Relaxed surfaces of Mg4Ga6Se13 (I-43m)

Miller indices refer to the conventional cell with roughly a = 10.9 Å. A slab's termination, or an adsorbate's site, needn't be the most stable one. Unless it was free, the lattice is the bulk crystal's, which may come from another functional.

A (110) slab (12 Ga, 8 Mg and 26 Se atoms), relaxed in r2SCAN+rVV10 with the first 22 atoms held:
46
Lattice="9.4827 0 0 -3.1609 8.9404 0 0 0 27.9255" pbc="T T F"
Se 3.957 5.597 10.991
Ga 4.741 3.353 11.087
Se 7.118 3.432 11.143
Ga 1.58 5.588 11.087
Se 0.863 7.855 11.143
Se 0 0 13.023
Mg 2.647 0 13.023
Se 4.024 2.171 13.023
Mg -0.882 2.496 13.023
Se 0.705 4.517 13.023
Se 7.118 3.432 14.903
Se 0.863 7.855 14.903
Ga 4.741 3.353 14.958
Ga 1.58 5.588 14.958
Se 3.957 5.597 15.055
Mg 5.439 7.692 15.184
Ga 4.741 0 16.894
Se 3.866 2.212 16.854
Se 0.797 4.382 16.854
Ga -1.58 4.47 16.894
Se 7.027 6.682 16.935
Se 3.957 8.853 16.935
Se 0.682 0.965 6.794
Se 7.23 3.48 7
Se 0.871 7.977 7
Ga 7.936 1.395 7.634
Ga -1.33 7.947 7.634
Mg 1.836 2.597 8.344
Se 4.199 2.296 8.983
Se 0.765 4.725 8.983
Se 6.803 6.608 8.953
Se 3.962 8.617 8.953
Ga 7.864 4.422 9.113
Ga 1.548 8.888 9.113
Mg 5.433 7.684 10.969
Se 0.769 1.087 18.237
Mg 2.251 3.183 18.638
Ga 7.959 1.072 18.949
Ga -1.642 7.861 18.949
Se 7.52 3.46 19.01
Se 0.755 8.243 19.01
Mg 5.775 5.145 19.729
Mg 2.926 7.16 19.729
Se 3.367 4.761 20.208
Se 7.331 0.041 20.908
Se -2.405 6.925 20.908

A (211) slab (18 Ga, 12 Mg and 39 Se atoms), relaxed in r2SCAN+rVV10 with the first 26 atoms held:
69
Lattice="9.4827 0 0 0 15.4852 0 0 0 27.7306" pbc="T T F"
Se 3.866 3.912 11.63
Se 4.024 7.743 11.589
Se 3.866 11.573 11.63
Mg 8.6 7.743 11.914
Mg 2.278 2.162 12.641
Mg 2.278 13.324 12.641
Se 7.184 1.88 12.803
Ga 4.741 5.807 12.771
Ga 4.741 9.678 12.771
Se 7.184 13.605 12.803
Se 7.118 5.863 12.85
Se 7.118 9.622 12.85
Se 0.797 3.912 13.801
Se 0.797 11.573 13.801
Se 3.161 0 13.889
Mg 5.808 0 13.889
Ga 7.902 3.871 13.889
Se 0.705 7.743 13.935
Ga 7.902 11.614 13.889
Se 3.957 5.711 15.015
Ga 1.58 5.807 15.006
Ga 1.58 9.678 15.006
Se 3.957 9.775 15.015
Se 7.184 0 16.059
Se 7.027 3.831 16.1
Se 7.027 11.654 16.1
Ga 1.184 12.079 7.814
Se 3.087 9.991 8.108
Se 3.831 2.556 8.173
Se 5.396 6.259 8.446
Mg 4.714 0.246 8.907
Se 6.637 11.85 8.873
Se 3.198 13.807 8.89
Se 7.554 3.585 9.138
Se 1.281 5.625 9.071
Mg 7.978 6.14 9.108
Mg 3.19 7.581 9.116
Se 7.233 0.045 9.311
Ga 4.26 11.681 9.262
Ga 5.236 4.108 9.355
Ga 2.109 3.545 9.606
Se 9.061 8.373 9.588
Mg 8.147 10.519 10.406
Ga 7.631 13.447 10.412
Se 1.062 1.525 10.475
Se 0.354 12.558 10.517
Ga 8.139 1.846 10.625
Mg 2.247 0.028 16.364
Se 0.937 2.115 16.917
Mg 5.481 9.795 17.075
Ga 8.051 1.95 17.232
Mg 5.261 5.481 17.207
Se 0.819 9.563 17.288
Ga 7.903 13.532 17.258
Se 1.311 6.03 17.377
Se 0.835 13.72 17.597
Ga 1.777 11.595 17.668
Se 6.221 7.638 18.045
Mg 8.468 6.579 18.268
Ga 1.58 3.88 18.471
Se 3.74 15.456 18.549
Se 3.924 11.429 18.659
Ga 5.205 1.861 18.796
Ga 5.043 13.506 18.769
Se 4.027 3.876 18.875
Se 7.386 1.807 19.489
Se 7.188 13.307 19.52
Se 8.217 5.355 20.382
Se 0.619 3.942 20.601
